Relaxed point defects in AuAgGa2Te2Se2 (C2)

Each is one defect in a periodic cell, named by the atoms that it adds and removes. Nearby atoms may have rearranged, and its site needn't be the most stable one. Unless it was free, the lattice is the bulk crystal's, which may come from another functional.

Ag in place of one Te atom (Ag7Au6Ga12Se12Te11, charge -1), relaxed in r2SCAN+rVV10:
48
Lattice="-8.8129 5.7585 -4.3296 -8.8129 -5.7585 -4.3296 -8.496 0 8.6106" pbc="T T T"
Au -18.306 0.012 -7.691
Se -13.171 -1.085 -6.425
Te -11.243 -4.128 -4.35
Te -10.433 1.55 -4.44
Ga -17.478 0.047 -4.169
Te -15.283 1.565 -4.222
Au -12.827 0.472 -3.988
Au -22.099 -0.024 -3.752
Ga -6.278 3.205 -2.761
Ag -15.254 -2.647 -2.509
Ag -10.907 3.373 -2.454
Ag -6.579 -2.888 -2.338
Se -8.935 -1.543 -2.318
Se -13.256 4.528 -2.213
Ga -11.033 -2.756 -2.115
Se -17.501 -1.306 -2.114
Ga -15.26 3.142 -2.134
Se -4.207 -1.447 -2
Se -12.972 -1.286 -1.997
Se -8.401 4.327 -1.729
Au -8.839 0.429 -0.706
Te -6.446 1.584 -0.433
Te -15.275 -4.204 -0.162
Te -19.551 1.695 -0.101
Te -11.034 1.737 -0.107
Te -10.899 -4.305 0.026
Ga -4.506 -0.054 0.002
Te -15.226 1.52 0.001
Ga -13.055 0.039 0.055
Ga -21.64 0.124 0.113
Au -17.575 -0.012 0.353
Ag -15.109 3.725 1.634
Ag -19.681 -2.719 1.76
Ga -15.053 -2.799 2.032
Ag -10.776 -2.349 1.964
Se -13.173 -1.232 2.118
Ga -19.333 3.088 2.077
Se -17.493 4.681 2.115
Se -17.21 -1.657 2.24
Se -8.403 -1.193 2.173
Ga -10.619 2.962 2.158
Se -12.667 4.282 2.54
Ag -15.249 1.899 3.764
Te -15.134 -4.497 4.056
Te -10.919 1.233 4.081
Ga -16.77 -0.284 4.235
Ga -8.63 0.001 4.266
Au -14.356 -0.394 4.902

Ag in place of one Ga atom (Ag7Au6Ga11Se12Te12, charge -2), loosely relaxed in r2SCAN+rVV10:
48
Lattice="-8.8129 5.7585 -4.3296 -8.8129 -5.7585 -4.3296 -8.496 0 8.6106" pbc="T T T"
Au -18.288 -0.073 -7.707
Se -13.266 -1.142 -6.467
Te -11.137 -4.193 -4.527
Te -11.025 1.3 -4.522
Te -15.599 1.68 -4.38
Ga -8.715 0.102 -4.273
Ga -17.604 -0.039 -4.103
Au -13.882 0.028 -3.388
Ag -6.287 -2.692 -2.58
Ag -10.877 3.156 -2.552
Ag -14.934 -2.59 -2.387
Se -8.478 -1.27 -2.35
Se -13.238 4.406 -2.292
Ag -10.415 -2.934 -2.247
Se -17.433 -1.484 -2.151
Ga -15.318 3.108 -2.195
Ga -6.307 3.066 -2.16
Se -12.677 -1.38 -1.808
Se -8.472 4.212 -1.705
Au -9.041 0.455 -0.587
Te -6.491 1.443 -0.117
Te -15.337 1.512 -0.09
Te -19.739 1.69 -0.056
Te -10.907 -4.429 -0.047
Te -15.401 -4.117 -0.044
Au -17.72 -0.008 -0.025
Ga -4.331 -0.041 -0.047
Ga -21.801 0.054 0.025
Te -11.175 1.775 -0.014
Ga -13.189 0.022 0.054
Ag -15.1 3.43 1.82
Ag -10.63 -2.566 1.896
Ag -19.446 -2.357 1.854
Se -13.076 -1.374 2.084
Ga -19.39 3.048 2.141
Se -17.471 4.539 2.07
Ga -15.12 -2.741 2.154
Se -8.426 -1.16 2.173
Ga -10.744 3.06 2.193
Se -17.057 -1.258 2.289
Se -12.721 4.463 2.354
Te -15.276 -4.502 4.098
Au -13.177 0.147 4.218
Te -10.767 1.461 4.24
Te -15.215 1.822 4.213
Ga -8.634 -0.044 4.305
Au -4.498 0.055 4.359
Se -12.624 -1.368 6.522

Ga in place of one Se atom (Ag6Au6Ga13Se11Te12, charge +1), loosely relaxed in r2SCAN+rVV10:
48
Lattice="-8.8129 5.7585 -4.3296 -8.8129 -5.7585 -4.3296 -8.496 0 8.6106" pbc="T T T"
Au -18.083 -0.007 -8.053
Se -13.263 -1.297 -6.466
Au -13.402 0.324 -4.351
Te -10.899 1.386 -4.386
Te -15.581 1.802 -4.418
Te -11.135 -4.01 -4.29
Ga -17.6 0.054 -4.3
Au -22.429 -0.056 -3.425
Ag -15.1 -2.755 -2.469
Ag -11.058 3.303 -2.466
Ag -6.449 -2.461 -2.4
Se -17.407 -1.416 -2.341
Ga -6.451 3.083 -2.253
Ga -15.179 3.152 -2.21
Se -13.268 4.626 -2.184
Se -12.981 -1.257 -2.093
Ga -8.973 -1.197 -2.069
Ga -10.955 -2.714 -1.94
Se -8.564 4.272 -1.864
Au -17.67 0.289 -0.47
Te -6.454 1.339 -0.276
Te -15.258 1.509 -0.162
Te -11.102 -4.558 -0.071
Te -11.043 1.574 -0.108
Te -15.381 -4.153 -0.036
Ga -4.232 -0.073 -0.022
Ga -13.161 -0.041 -0.011
Te -19.772 1.724 0.004
Ga -21.813 0.102 0.144
Au -8.817 0.126 0.147
Ag -15.266 3.464 1.699
Ag -10.662 -2.697 1.858
Ag -19.333 -2.503 1.969
Se -13.063 -1.442 1.979
Ga -15.203 -2.665 2.139
Ga -10.633 3.003 2.102
Se -17.079 -1.144 2.211
Ga -19.457 3.079 2.202
Se -17.555 4.599 2.195
Se -8.462 -1.325 2.332
Se -12.712 4.209 2.631
Au -13.184 0.304 3.873
Te -15.262 1.872 4.105
Te -15.268 -4.309 4.205
Te -10.76 1.497 4.228
Ga -17.042 -0.015 4.372
Ga -8.667 0 4.399
Se -12.614 -1.242 6.493

Ga in place of one Se atom (Ag6Au6Ga13Se11Te12, charge -1), loosely relaxed in r2SCAN+rVV10:
48
Lattice="-8.8129 5.7585 -4.3296 -8.8129 -5.7585 -4.3296 -8.496 0 8.6106" pbc="T T T"
Se -13.188 -1.211 -6.446
Te -15.561 1.844 -4.549
Te -11.227 -4.15 -4.446
Te -10.76 1.32 -4.354
Ga -17.535 0.081 -4.329
Au -13.366 0.404 -4.21
Au -9.421 5.651 -3.649
Au -22.347 -0.026 -3.492
Ag -6.63 -1.871 -3.07
Ag -15.087 -2.725 -2.477
Se -17.437 -1.414 -2.363
Ag -11.065 3.204 -2.39
Ga -15.222 3.147 -2.299
Ga -10.91 -2.781 -2.217
Ga -6.325 3.067 -2.233
Se -13.285 4.584 -2.207
Se -12.945 -1.274 -2.109
Se -4.163 -1.579 -1.857
Ga -8.975 -1.358 -1.918
Se -8.477 4.25 -1.872
Au -17.76 0.446 -0.683
Te -6.616 1.374 -0.253
Te -11.065 -4.573 -0.207
Te -15.265 1.52 -0.232
Te -15.346 -4.146 -0.066
Ga -13.149 -0.002 -0.051
Te -19.805 1.912 -0.088
Ga -4.447 -0.019 0
Te -11.035 1.653 -0.006
Au -9.145 -0.27 0.194
Ga -21.797 0.22 0.2
Ag -10.814 -2.47 1.496
Ag -15.154 3.354 1.776
Ag -19.282 -2.428 1.913
Se -13.126 -1.254 2.021
Ga -15.141 -2.648 2.093
Se -17.019 -1.133 2.133
Ga -19.282 3.015 2.216
Ga -10.716 3.053 2.162
Se -17.435 4.573 2.245
Se -8.487 -1.363 2.437
Se -12.745 4.34 2.702
Te -15.093 1.729 4.145
Te -15.278 -4.27 4.196
Te -10.755 1.458 4.254
Ga -16.938 -0.22 4.408
Ga -8.618 -0.005 4.435
Au -13.149 0.106 4.922

Ga in place of one Se atom (Ag6Au6Ga13Se11Te12, charge -3), loosely relaxed in r2SCAN+rVV10:
48
Lattice="-8.8129 5.7585 -4.3296 -8.8129 -5.7585 -4.3296 -8.496 0 8.6106" pbc="T T T"
Se -13.253 -1.259 -6.458
Te -11.161 1.363 -4.417
Te -15.513 1.555 -4.295
Ga -17.647 -0.078 -4.197
Ga -8.959 -0.149 -4.095
Te -11.257 -4.01 -3.99
Au -13.76 -0.168 -3.447
Ag -15.029 -2.686 -2.504
Se -13.142 4.309 -2.385
Ag -6.048 -2.756 -2.344
Ag -10.584 3.016 -2.346
Se -17.483 -1.506 -2.223
Ga -8.007 -1.298 -2.18
Se -21.437 -1.124 -2.057
Ga -15.247 3.078 -2.147
Ga -6.451 3.139 -2.051
Ga -10.155 -2.45 -1.876
Se -8.481 4.521 -1.941
Se -12.702 -1.561 -1.738
Au -9.337 -0.298 -0.394
Au -17.768 0.165 -0.308
Te -6.621 1.31 -0.185
Ga -4.339 0.016 -0.078
Te -15.313 1.46 -0.062
Te -10.935 -4.349 0
Te -15.484 -4.01 0.03
Ga -13.138 -0.003 0.049
Ga -21.837 -0.046 0.06
Te -19.833 1.725 0.066
Te -11.11 1.681 0.1
Se -17.293 4.305 1.932
Ag -10.575 -2.571 2.038
Ag -14.701 3.145 1.994
Se -13.088 -1.382 2.095
Ag -19.353 -2.69 2.198
Se -17.138 -1.159 2.222
Se -8.36 -1.167 2.23
Ga -15.226 -2.642 2.262
Ga -19.437 3.065 2.273
Ga -10.814 3.058 2.286
Au -4.568 0.337 3.719
Au -13.516 0.524 3.713
Te -15.242 -4.405 4.235
Ga -8.672 0.002 4.323
Te -10.898 1.42 4.318
Te -15.583 1.959 4.336
Se -12.497 -1.202 6.474
Au -9.051 0.352 7.906

Ga in place of one Se atom (Ag6Au6Ga13Se11Te12, charge -2, atomic moments summing to 0.6 μB), loosely relaxed in r2SCAN+rVV10:
48
Lattice="-8.8129 5.7585 -4.3296 -8.8129 -5.7585 -4.3296 -8.496 0 8.6106" pbc="T T T"
Se -13.27 -1.261 -6.49
Te -15.579 1.769 -4.503
Te -10.851 1.367 -4.391
Te -11.194 -4.094 -4.295
Ga -17.582 0.055 -4.279
Au -13.366 0.394 -4.233
Ga -8.601 -0.267 -4.106
Ag -6.508 -1.835 -3.022
Ag -15.045 -2.604 -2.4
Ag -10.947 3.224 -2.404
Se -17.478 -1.407 -2.299
Ga -15.243 3.047 -2.263
Ga -6.466 3.095 -2.194
Se -13.278 4.494 -2.213
Ga -10.705 -2.674 -2.118
Se -12.844 -1.28 -2.032
Se -4.14 -1.24 -2.005
Se -8.545 4.403 -1.954
Ga -8.698 -1.34 -1.838
Au -17.753 0.259 -0.314
Te -11.047 -4.501 -0.16
Te -15.255 1.433 -0.192
Te -6.616 1.457 -0.145
Te -15.386 -4.149 -0.038
Ga -13.078 -0.008 -0.015
Ga -4.438 0.063 0.033
Te -11.039 1.686 0.016
Te -19.824 1.802 -0.027
Ga -21.851 0.126 0.12
Au -9.109 -0.172 0.216
Au -0.366 -0.041 0.255
Au -13.484 5.562 0.413
Ag -10.733 -2.589 1.741
Ag -15.065 3.267 1.777
Ag -19.356 -2.52 2.017
Se -13.096 -1.36 2.045
Ga -15.195 -2.672 2.113
Se -17.083 -1.151 2.167
Ga -10.739 3.047 2.182
Ga -19.492 3.062 2.243
Se -17.44 4.428 2.177
Se -8.453 -1.344 2.427
Se -12.757 4.392 2.517
Te -15.25 -4.231 4.246
Au -13.25 0.177 4.213
Te -15.337 1.796 4.207
Te -10.786 1.462 4.265
Ga -8.651 -0.016 4.459

Ga in place of one Te atom (Ag6Au6Ga13Se12Te11, charge +1), loosely relaxed in r2SCAN+rVV10:
48
Lattice="-8.8129 5.7585 -4.3296 -8.8129 -5.7585 -4.3296 -8.496 0 8.6106" pbc="T T T"
Au -18.163 -0.079 -7.902
Se -13.312 -0.972 -6.448
Te -10.758 1.445 -4.452
Te -11.141 -4.157 -4.369
Ga -17.465 -0.008 -4.304
Te -15.383 1.642 -4.312
Au -22.069 -0.051 -3.959
Au -13.172 0.291 -3.818
Ag -15.27 -2.711 -2.525
Ga -6.24 3.178 -2.521
Ag -10.995 3.292 -2.48
Ag -6.484 -2.677 -2.421
Se -8.843 -1.392 -2.374
Se -17.539 -1.376 -2.257
Ga -10.884 -2.738 -2.188
Ga -15.301 3.134 -2.165
Se -13.284 4.524 -2.227
Se -12.954 -1.425 -1.966
Se -8.456 4.177 -1.857
Te -6.459 1.467 -0.398
Au -8.877 0.231 -0.338
Te -10.877 -4.361 -0.101
Te -15.326 -4.213 -0.135
Te -15.302 1.489 -0.07
Te -19.672 1.704 -0.118
Te -11.061 1.665 -0.066
Ga -4.404 -0.051 -0.027
Au -17.658 0.005 -0.045
Ga -13.137 0.051 -0.024
Ga -21.773 0.158 0.007
Ag -10.745 -2.488 1.887
Ag -19.704 -2.418 2.039
Se -13.235 -1.408 1.965
Ag -15.166 3.25 2.018
Ga -15.277 -2.832 2.064
Se -17.226 -1.405 2.141
Ga -19.47 3.044 2.094
Ga -10.746 3.008 2.127
Se -17.487 4.48 2.144
Se -8.467 -1.191 2.178
Se -12.811 4.322 2.444
Au -12.799 -0.044 4.001
Te -15.271 -4.438 4.121
Ga -17.023 -0.05 4.138
Ga -8.578 -0.111 4.344
Ga -14.925 1.408 4.324
Te -10.692 1.546 4.313
Se -12.698 -1.335 6.5

Ga in place of one Te atom (Ag6Au6Ga13Se12Te11, charge +3), loosely relaxed in r2SCAN+rVV10:
48
Lattice="-8.8129 5.7585 -4.3296 -8.8129 -5.7585 -4.3296 -8.496 0 8.6106" pbc="T T T"
Se -13.163 -1.168 -6.464
Se -17.154 -1.116 -6.387
Ga -9.122 -0.276 -4.375
Te -15.382 1.7 -4.353
Te -11.263 -4.005 -4.342
Ga -17.477 0.065 -4.296
Te -10.898 1.584 -4.265
Au -13.279 0.168 -3.954
Au -22.246 -0.056 -3.769
Ag -15.153 -2.881 -2.63
Se -17.453 -1.503 -2.392
Ag -6.545 -2.413 -2.314
Ag -10.693 3.488 -2.279
Se -8.934 -1.248 -2.223
Ga -14.984 3.081 -2.201
Se -13.11 4.597 -2.202
Ga -10.844 -2.768 -2.103
Se -12.944 -1.481 -2.032
Ga -6.352 3.453 -1.558
Au -17.902 0.212 -0.641
Te -6.717 1.187 -0.428
Te -15.344 1.362 -0.209
Te -10.934 -4.434 -0.085
Te -15.368 -4.162 -0.079
Ga -13.154 -0.018 -0.109
Te -11.088 1.639 -0.085
Ga -4.396 -0.003 -0.031
Te -19.886 1.736 -0.029
Ga -21.917 0.085 0.077
Au -9.365 -0.047 0.837
Ag -10.7 -2.6 1.887
Se -13.166 -1.506 1.86
Ag -14.958 3.068 1.852
Ga -15.26 -2.793 2.141
Ag -19.284 -2.361 2.089
Se -16.99 -1.077 2.084
Ga -10.717 2.967 2.135
Se -17.376 4.231 2.091
Ga -19.557 3.049 2.186
Se -8.346 -1.522 2.487
Se -12.796 4.291 2.501
Ga -14.909 1.034 3.537
Au -12.618 -0.055 3.765
Te -15.291 -4.264 4.27
Ga -8.555 -0.1 4.443
Te -10.648 1.553 4.37
Se -12.658 -1.231 6.498
Au -8.866 0.362 8.037

Ga in place of one Te atom (Ag6Au6Ga13Se12Te11, charge -3), loosely relaxed in r2SCAN+rVV10:
48
Lattice="-8.8129 5.7585 -4.3296 -8.8129 -5.7585 -4.3296 -8.496 0 8.6106" pbc="T T T"
Au -18.227 -0.028 -7.758
Au -13.57 0.389 -4.942
Te -10.998 1.287 -4.451
Te -15.672 1.787 -4.393
Te -11.161 -4.096 -4.286
Ga -17.658 0.002 -4.287
Ag -6.413 -2.442 -2.629
Ga -6.291 2.536 -2.624
Ag -10.624 3.136 -2.478
Ag -15.131 -2.49 -2.349
Se -8.866 -1.403 -2.245
Se -17.53 -1.283 -2.184
Ga -15.268 3.066 -2.164
Se -13.119 4.265 -2.21
Ga -10.949 -2.633 -2.095
Se -12.87 -1.14 -2.107
Se -4.043 -1.467 -1.764
Se -8.323 4.269 -1.788
Au -8.862 0.282 -0.274
Te -15.221 1.526 -0.076
Te -6.448 1.479 -0.058
Te -10.983 -4.224 -0.001
Te -15.437 -4.088 -0.044
Ga -21.698 0.016 0.035
Ga -13.073 0.014 0.008
Te -19.645 1.692 0.02
Te -11.038 1.722 -0.023
Au -17.57 0.016 0.191
Ga -4.385 -0.04 0.177
Ag -19.329 -2.711 1.781
Se -21.659 -1.469 1.953
Ag -15.059 3.319 2.045
Ga -15.104 -2.693 2.135
Ag -10.796 -2.43 2.052
Se -13.157 -1.219 2.088
Se -17.398 4.578 2.132
Ga -19.261 3.014 2.246
Ga -10.745 3.079 2.197
Se -12.67 4.575 2.25
Se -17.139 -1.401 2.34
Se -8.407 -1.235 2.266
Ga -15.143 1.558 3.799
Te -15.141 -4.429 4.144
Au -4.512 0.13 4.108
Te -10.93 1.279 4.097
Ga -8.677 -0.005 4.338
Ga -17.051 0.183 4.406
Au -13.663 0.142 5.127

Ga in place of one Te atom (Ag6Au6Ga13Se12Te11, charge +2, atomic moments summing to 0.7 μB), loosely relaxed in r2SCAN+rVV10:
48
Lattice="-8.8129 5.7585 -4.3296 -8.8129 -5.7585 -4.3296 -8.496 0 8.6106" pbc="T T T"
Se -13.224 -1.105 -6.484
Se -17.233 -1.11 -6.35
Te -11.205 -4.078 -4.272
Ga -17.488 0.073 -4.253
Te -10.816 1.522 -4.293
Te -15.372 1.68 -4.329
Au -13.214 0.214 -3.966
Ag -15.241 -2.837 -2.615
Ag -6.468 -2.453 -2.293
Se -17.494 -1.455 -2.319
Ag -10.716 3.383 -2.295
Ga -15.074 3.074 -2.173
Se -13.144 4.529 -2.203
Ga -10.853 -2.74 -2.082
Se -12.964 -1.474 -2.051
Se -8.896 -1.311 -2.145
Ga -6.395 3.491 -1.604
Te -6.682 1.238 -0.426
Au -17.801 0.067 -0.322
Te -15.366 -4.188 -0.103
Ga -13.178 -0.003 -0.138
Te -15.338 1.406 -0.147
Te -11.108 1.645 -0.065
Te -10.91 -4.372 -0.027
Ga -4.389 -0.009 -0.001
Ga -21.902 0.116 0.016
Te -19.813 1.698 -0.011
Au -13.323 5.708 0.333
Au -9.314 -0.197 0.403
Se -13.269 -1.53 1.792
Ag -10.772 -2.523 1.974
Ag -14.942 3.025 2.002
Se -17.369 4.222 2.009
Ga -15.403 -2.784 2.083
Ag -19.473 -2.452 2.138
Se -17.187 -1.184 2.14
Ga -10.737 2.98 2.146
Ga -19.558 3.027 2.209
Se -8.385 -1.44 2.355
Se -12.777 4.366 2.426
Au -12.626 -0.008 3.591
Ga -14.888 1.131 3.787
Te -15.28 -4.239 4.24
Ga -17.164 -0.047 4.345
Ga -8.568 -0.1 4.356
Te -10.675 1.527 4.358
Se -12.633 -1.212 6.525
Au -8.82 0.313 7.992

Ga in place of one Te atom (Ag6Au6Ga13Se12Te11, charge -2, atomic moments summing to 0.6 μB), loosely relaxed in r2SCAN+rVV10:
48
Lattice="-8.8129 5.7585 -4.3296 -8.8129 -5.7585 -4.3296 -8.496 0 8.6106" pbc="T T T"
Au -18.218 -0.038 -7.695
Au -13.607 0.475 -5.005
Te -11.037 1.3 -4.452
Te -11.15 -4.115 -4.274
Te -15.683 1.844 -4.349
Ga -17.624 0.025 -4.226
Ag -6.412 -2.454 -2.624
Ga -6.214 2.77 -2.591
Ag -10.663 3.148 -2.479
Ag -15.134 -2.531 -2.365
Se -8.845 -1.37 -2.365
Se -17.529 -1.308 -2.161
Se -13.119 4.318 -2.18
Ga -10.928 -2.62 -2.11
Se -12.868 -1.162 -2.087
Ga -15.247 3.092 -2.098
Se -4.057 -1.454 -1.801
Se -8.337 4.258 -1.724
Au -8.838 0.352 -0.434
Te -6.424 1.508 -0.147
Te -10.951 -4.208 0.002
Te -15.376 -4.13 -0.045
Ga -13.052 -0.026 0.03
Ga -21.683 0.058 -0.019
Te -15.198 1.49 -0.025
Te -19.622 1.706 -0.038
Te -11.044 1.709 -0.03
Ga -4.38 -0.054 0.153
Au -17.56 0.039 0.172
Ag -19.368 -2.801 1.824
Se -21.6 -1.389 1.947
Ag -10.77 -2.357 2.013
Ga -15.068 -2.731 2.125
Se -13.156 -1.211 2.133
Ag -15.139 3.264 2.09
Se -17.157 -1.475 2.242
Ga -19.304 3.007 2.21
Ga -10.721 3.034 2.196
Se -17.432 4.559 2.158
Se -8.367 -1.199 2.269
Se -12.729 4.446 2.287
Ga -15.305 1.572 4.01
Te -15.148 -4.438 4.138
Te -10.907 1.242 4.105
Ga -17.197 0.075 4.177
Au -4.446 0.044 4.31
Ga -8.639 -0.015 4.36
Au -13.663 0.163 5.079

Ga in place of one Ag atom (Ag5Au6Ga13Se12Te12, charge +2), relaxed in r2SCAN+rVV10:
48
Lattice="-8.8129 5.7585 -4.3296 -8.8129 -5.7585 -4.3296 -8.496 0 8.6106" pbc="T T T"
Se -13.339 -1.366 -6.552
Au -13.392 0.043 -4.36
Te -15.501 1.624 -4.394
Te -11.108 -4.038 -4.341
Ga -17.624 0.039 -4.251
Te -10.996 1.524 -4.327
Ga -8.793 -0.001 -4.235
Ag -6.383 -2.548 -2.368
Ag -15.113 -2.54 -2.341
Se -8.797 -1.391 -2.236
Se -17.48 -1.296 -2.217
Ga -15.232 2.972 -2.178
Ga -10.875 3.073 -2.169
Se -13.053 4.356 -2.233
Ga -10.873 -2.696 -2.139
Se -12.843 -1.256 -2.075
Ga -6.545 2.98 -2.128
Se -4.154 -1.215 -2.035
Se -8.726 4.392 -2.039
Au -0.269 0.048 -0.066
Au -8.918 0.061 -0.1
Te -15.282 1.429 -0.085
Te -10.933 -4.26 -0.045
Te -15.373 -4.09 -0.02
Ga -21.823 0.041 0.036
Ga -13.161 -0.038 -0.015
Ga -4.295 0.056 0.024
Te -6.521 1.423 -0.028
Te -19.756 1.679 0.047
Au -17.712 0.035 0.1
Te -11.024 1.641 0.072
Ag -19.42 -2.574 1.855
Ag -14.959 3.23 1.911
Ag -10.578 -2.552 2.034
Se -13.033 -1.374 2.036
Se -17.377 4.401 2.033
Ga -19.468 3.172 2.147
Ga -15.111 -2.693 2.16
Ga -10.717 3.183 2.227
Se -17.14 -1.293 2.307
Se -8.314 -1.241 2.25
Se -12.73 4.534 2.292
Te -10.806 1.406 4.139
Te -15.178 -4.319 4.22
Au -13.245 0.025 4.243
Ga -8.605 0.029 4.33
Au -4.485 0.058 4.3
Te -15.284 1.678 4.262

Ga in place of one Ag atom (Ag5Au6Ga13Se12Te12, charge +1, atomic moments summing to 0.7 μB), loosely relaxed in r2SCAN+rVV10:
48
Lattice="-8.8129 5.7585 -4.3296 -8.8129 -5.7585 -4.3296 -8.496 0 8.6106" pbc="T T T"
Au -13.358 0.082 -4.399
Te -11.144 -4.11 -4.3
Ga -17.563 0.004 -4.288
Te -10.983 1.543 -4.264
Te -15.499 1.622 -4.327
Ga -8.811 0.024 -4.229
Ag -15.138 -2.559 -2.255
Ag -6.365 -2.589 -2.306
Se -8.803 -1.428 -2.268
Se -13.275 4.327 -2.292
Se -17.512 -1.325 -2.237
Ga -10.869 3.335 -2.173
Ga -10.898 -2.713 -2.126
Se -12.86 -1.266 -2.079
Ga -15.38 3.027 -2.142
Ga -6.421 3.048 -2.099
Se -8.482 4.432 -2.048
Au -8.892 0.17 -0.256
Te -10.915 -4.323 -0.058
Au -0.246 0.059 -0.091
Te -15.271 1.44 -0.068
Te -15.409 -4.125 0.027
Ga -21.788 0.006 0.023
Ga -13.134 -0.02 -0.023
Ga -4.377 0.013 0.027
Te -6.514 1.47 -0.017
Te -11.039 1.661 0.017
Au -17.665 0.046 0.058
Te -19.745 1.654 0.062
Ag -19.308 -2.612 1.943
Ag -10.648 -2.618 2.049
Se -13.049 -1.402 2.01
Ag -14.971 3.194 1.977
Se -17.406 4.368 2.023
Se -21.688 -1.368 2.055
Ga -15.12 -2.711 2.198
Se -8.457 -1.216 2.218
Ga -19.493 3.12 2.191
Ga -10.755 3.142 2.193
Se -17.105 -1.261 2.313
Se -12.743 4.539 2.256
Au -13.213 0.05 4.159
Au -4.493 0.056 4.17
Te -10.808 1.445 4.187
Te -15.153 -4.34 4.255
Ga -8.656 -0.005 4.319
Te -15.266 1.677 4.327
Se -12.652 -1.214 6.555

Ga in place of one Au atom (Ag6Au5Ga13Se12Te12, charge +2), loosely relaxed in r2SCAN+rVV10:
48
Lattice="-8.8129 5.7585 -4.3296 -8.8129 -5.7585 -4.3296 -8.496 0 8.6106" pbc="T T T"
Te -11.05 1.413 -4.351
Ga -8.811 -5.731 -4.284
Au -13.458 -0.002 -4.26
Ga -8.863 0.014 -4.28
Ga -17.576 0.118 -4.301
Te -15.482 1.674 -4.317
Te -11.002 -4.206 -4.238
Ag -15.112 -2.515 -2.394
Ag -6.448 -2.549 -2.298
Se -17.51 -1.343 -2.331
Ag -10.823 3.153 -2.28
Se -13.192 4.399 -2.259
Se -8.783 -1.295 -2.203
Ga -6.469 3.01 -2.229
Ga -10.799 -2.641 -2.079
Ga -15.237 3.058 -2.124
Se -8.545 4.497 -2.135
Se -12.822 -1.288 -2.029
Au -17.681 0.134 -0.156
Te -10.96 -4.303 -0.077
Te -15.379 -4.067 -0.057
Te -15.251 1.439 -0.08
Te -6.522 1.467 -0.103
Ga -21.711 -0.042 0.045
Ga -13.071 0.023 0.036
Ga -4.401 -0.041 0.011
Te -10.992 1.639 0.031
Te -19.764 1.73 0.003
Au -8.919 0.011 0.131
Ag -14.994 3.23 1.94
Ag -19.396 -2.637 2.036
Ag -10.661 -2.558 1.96
Se -13.093 -1.406 2.047
Ga -15.217 -2.611 2.062
Se -21.762 -1.373 2.087
Se -17.189 -1.217 2.226
Ga -19.531 3.041 2.242
Ga -10.749 3.08 2.175
Se -17.425 4.463 2.191
Se -12.733 4.516 2.271
Se -8.414 -1.288 2.392
Te -15.078 -4.264 4.198
Au -13.227 0.022 4.215
Te -10.839 1.463 4.239
Te -15.293 1.639 4.234
Au -4.547 0.01 4.305
Ga -8.635 0.122 4.376
Se -12.66 -1.262 6.542

Ga in place of one Au atom (Ag6Au5Ga13Se12Te12, charge +1, atomic moments summing to 0.7 μB), relaxed in r2SCAN+rVV10:
48
Lattice="-8.8129 5.7585 -4.3296 -8.8129 -5.7585 -4.3296 -8.496 0 8.6106" pbc="T T T"
Te -11.031 1.477 -4.371
Te -11.01 -4.186 -4.273
Au -13.396 -0.001 -4.322
Ga -8.863 0.05 -4.274
Te -15.464 1.635 -4.288
Ga -8.866 5.587 -4.336
Ga -17.548 0.047 -4.172
Ag -6.469 -2.594 -2.256
Ag -15.087 -2.506 -2.345
Ag -10.76 3.194 -2.286
Se -13.163 4.412 -2.257
Se -17.519 -1.382 -2.198
Se -8.796 -1.327 -2.245
Ga -10.806 -2.692 -2.094
Se -4.202 -1.254 -2.058
Ga -15.218 3.085 -2.147
Ga -6.51 3.061 -2.117
Se -12.797 -1.275 -2.036
Se -8.505 4.497 -1.912
Te -10.916 -4.326 -0.064
Au -17.65 0.124 -0.083
Te -15.237 1.468 -0.082
Te -15.391 -4.075 -0.039
Ga -21.785 -0.018 0.032
Ga -13.058 0.035 0.024
Ga -4.358 -0.007 0.023
Au -8.878 0.089 -0.031
Te -6.486 1.477 -0.047
Te -19.778 1.677 0.01
Te -10.991 1.667 0.031
Se -17.475 4.441 1.939
Ag -19.364 -2.623 2.023
Ag -10.703 -2.584 2.002
Se -13.093 -1.375 2.042
Ag -15.032 3.21 1.994
Ga -15.19 -2.629 2.104
Se -21.761 -1.379 2.06
Se -8.425 -1.288 2.221
Ga -19.558 3.071 2.177
Ga -10.789 3.088 2.195
Se -17.162 -1.213 2.26
Se -12.77 4.52 2.271
Te -15.15 -4.277 4.2
Au -13.243 0.062 4.201
Ga -8.657 0.079 4.212
Te -10.843 1.462 4.226
Au -4.521 0.047 4.29
Te -15.308 1.689 4.316

Au in place of one Se atom (Ag6Au7Ga12Se11Te12, charge +1), loosely relaxed in r2SCAN+rVV10:
48
Lattice="-8.8129 5.7585 -4.3296 -8.8129 -5.7585 -4.3296 -8.496 0 8.6106" pbc="T T T"
Au -13.483 0.453 -4.846
Te -11.008 1.405 -4.382
Te -15.638 1.848 -4.381
Te -11.151 -4.048 -4.327
Ga -17.594 0.043 -4.342
Ga -8.853 -0.155 -4.184
Ag -15.023 -2.678 -2.397
Se -17.468 -1.418 -2.381
Ag -10.827 3.238 -2.391
Ag -6.276 -2.448 -2.344
Se -12.922 -1.168 -2.161
Se -13.134 4.508 -2.152
Ga -10.963 -2.615 -2.149
Ga -6.49 3.021 -2.083
Ga -15.062 3.056 -2.141
Se -8.505 4.423 -1.986
Au -8.906 -1.196 -1.932
Au -17.67 0.379 -0.608
Te -10.997 -4.353 -0.172
Te -6.655 1.294 -0.099
Te -15.247 1.466 -0.076
Te -11.072 1.614 -0.063
Te -15.41 -4.099 0.006
Ga -13.14 -0.067 -0.037
Ga -21.842 0.083 0.035
Te -19.799 1.741 0.016
Ga -4.365 0.026 0.068
Au -0.328 0.031 0.262
Au -13.401 5.736 0.304
Au -9.225 -0.068 0.699
Ag -10.656 -2.633 1.887
Ag -19.283 -2.519 1.965
Se -21.759 -1.386 1.999
Se -13.066 -1.447 1.958
Ag -15.105 3.215 2.021
Ga -10.731 3.026 2.147
Ga -15.206 -2.667 2.176
Ga -19.455 3.097 2.232
Se -17.423 4.476 2.197
Se -17.096 -1.156 2.26
Se -12.776 4.412 2.359
Se -8.353 -1.465 2.562
Au -13.251 0.369 3.697
Te -10.826 1.462 4.245
Te -15.224 -4.246 4.255
Te -15.395 1.662 4.355
Ga -8.652 0.025 4.479
Se -12.555 -1.164 6.593
